Relaxed structures: Ge0.875Sn0.125/Si on Si0.03Ge0.97(110)

Each layer is strained to the substrate's lattice, and an alloy is one quasirandom cell.

Bulk Ge0.875Sn0.125, strained in its (110) plane (28 Ge and 4 Sn atoms), relaxed in r2SCAN+rVV10:
32
Lattice="7.9818 0 0 0 11.288 0 0 0 8.2483" pbc="T T T"
Ge 3.998 5.61 1.049
Ge 0.002 0.013 1.051
Ge 3.998 0.032 1.065
Ge 2.012 4.175 1.064
Ge 5.969 4.188 1.05
Ge 7.975 5.53 1.133
Ge 2.016 9.881 1.053
Ge 5.979 9.959 1.134
Ge 2.01 2.743 3.004
Ge 1.995 8.399 3.006
Ge 4.002 1.418 3.064
Ge 7.967 1.426 3.065
Ge 5.965 2.833 3.08
Ge 4.019 7.043 3.065
Ge 7.949 7.041 3.05
Ge 5.982 8.505 3.071
Ge 7.901 5.637 5.035
Ge 5.974 9.98 5.036
Ge 4.051 0.133 5.126
Ge 7.922 0.113 5.138
Sn 2.006 4.17 5.131
Ge 5.961 4.208 5.137
Ge 4.053 5.715 5.146
Sn 2.009 9.866 5.148
Ge 4.02 1.403 7.249
Ge 7.949 1.399 7.249
Ge 5.985 2.858 7.233
Sn 0.049 6.951 7.241
Sn 5.917 8.604 7.216
Ge 1.992 2.76 7.311
Ge 3.961 6.974 7.254
Ge 2.087 8.467 7.319

Bulk Si, strained in its (110) plane (Si), relaxed in r2SCAN+rVV10:
{"group": "Imma", "cell": {"a": 3.781, "b": 3.991, "c": 5.644}, "sites": [["Si", "4e", 0, 0.25, 0.1223]]}

A superlattice of the two layers (56 Ge, 64 Si and 8 Sn atoms), relaxed in r2SCAN:
128
Lattice="7.9818 0 0 0 11.288 0 0 0 31.6203" pbc="T T T"
Ge 7.967 0 1.017
Ge 1.991 4.237 0.973
Ge 5.985 4.219 0.995
Ge 4.003 5.662 1.019
Ge 7.965 5.665 0.983
Ge 1.989 9.846 0.996
Ge 5.986 9.843 0.964
Ge 3.999 11.273 0.997
Ge 2.001 2.755 2.906
Ge 4.013 1.413 2.989
Ge 7.953 1.42 3.029
Ge 5.971 2.865 3.037
Ge 7.94 7.05 3.004
Ge 1.992 8.403 2.978
Ge 5.98 8.527 3.017
Ge 4.023 7.048 3.058
Ge 7.905 5.625 4.979
Ge 5.966 10.008 4.982
Ge 7.922 0.132 5.115
Ge 4.043 0.166 5.084
Sn 2.01 4.148 5.072
Ge 5.957 4.206 5.114
Ge 4.048 5.713 5.127
Sn 2.01 9.881 5.113
Ge 4.018 1.412 7.222
Ge 7.949 1.406 7.231
Ge 5.985 2.865 7.212
Sn 0.05 6.952 7.187
Ge 3.96 6.979 7.229
Sn 5.917 8.615 7.162
Ge 1.99 2.771 7.28
Ge 2.086 8.477 7.287
Ge -0.001 0.019 9.28
Ge 3.998 0.037 9.286
Ge 2.01 4.187 9.286
Ge 5.969 4.195 9.278
Ge 7.972 5.546 9.346
Ge 3.999 5.62 9.275
Ge 2.013 9.885 9.277
Ge 5.978 9.957 9.347
Ge 2.01 2.758 11.236
Ge 1.996 8.41 11.236
Ge 4.001 1.422 11.292
Ge 7.969 1.431 11.294
Ge 5.966 2.84 11.31
Ge 4.018 7.048 11.293
Ge 7.951 7.048 11.274
Ge 5.981 8.511 11.297
Ge 7.902 5.653 13.271
Ge 5.972 9.978 13.273
Ge 4.049 0.142 13.362
Ge 7.921 0.121 13.37
Sn 2.006 4.172 13.381
Ge 5.962 4.214 13.369
Ge 4.054 5.727 13.377
Sn 2.009 9.863 13.392
Ge 4.029 1.396 15.498
Ge 7.944 1.39 15.491
Ge 5.989 2.887 15.481
Sn 0.043 6.947 15.499
Ge 3.967 6.962 15.501
Sn 5.913 8.633 15.485
Ge 1.993 2.769 15.578
Ge 2.089 8.479 15.584
Si 3.99 0.021 17.506
Si 2.012 4.194 17.527
Si 5.973 4.223 17.496
Si 3.987 5.577 17.476
Si 2.018 9.923 17.497
Si 0.012 11.282 17.478
Si 0.007 5.494 17.587
Si 5.979 10.014 17.61
Si 3.989 7.068 19.336
Si 0.017 1.433 19.363
Si 3.981 1.434 19.395
Si 2.007 2.793 19.414
Si 5.981 2.776 19.368
Si 0.007 7.062 19.367
Si 1.999 8.445 19.356
Si 5.989 8.435 19.371
Si 5.991 4.248 21.242
Si 3.995 5.63 21.24
Si 0.001 11.256 21.243
Si 1.996 4.262 21.269
Si 0 5.636 21.266
Si 1.995 9.876 21.254
Si 5.991 9.869 21.264
Si 3.994 11.246 21.255
Si 0.001 1.419 23.133
Si 3.993 1.417 23.136
Si 1.998 2.801 23.142
Si 5.987 2.801 23.133
Si 3.995 7.065 23.139
Si 1.996 8.441 23.145
Si -0.001 7.065 23.157
Si 5.989 8.443 23.157
Si 1.997 4.238 25.032
Si 5.987 4.239 25.029
Si 0.001 5.617 25.036
Si 3.992 5.619 25.029
Si 1.997 9.887 25.03
Si 5.987 9.889 25.036
Si 0.001 11.268 25.029
Si 3.992 11.268 25.032
Si 0 1.421 26.922
Si 3.991 1.421 26.922
Si 1.997 2.797 26.916
Si 5.986 2.799 26.921
Si 3.992 7.063 26.922
Si 7.981 7.063 26.92
Si 1.996 8.443 26.917
Si 5.987 8.445 26.92
Si 1.995 4.244 28.795
Si 5.985 4.242 28.812
Si 0 5.612 28.801
Si 3.99 5.615 28.812
Si 1.995 9.892 28.8
Si 5.986 9.894 28.803
Si 0.001 11.264 28.813
Si 3.989 11.263 28.809
Si 0.003 1.435 30.689
Si 3.984 1.433 30.683
Si 1.995 2.795 30.665
Si 5.984 2.776 30.683
Si 0.001 7.08 30.659
Si 3.987 7.081 30.682
Si 1.993 8.434 30.665
Si 5.986 8.418 30.654
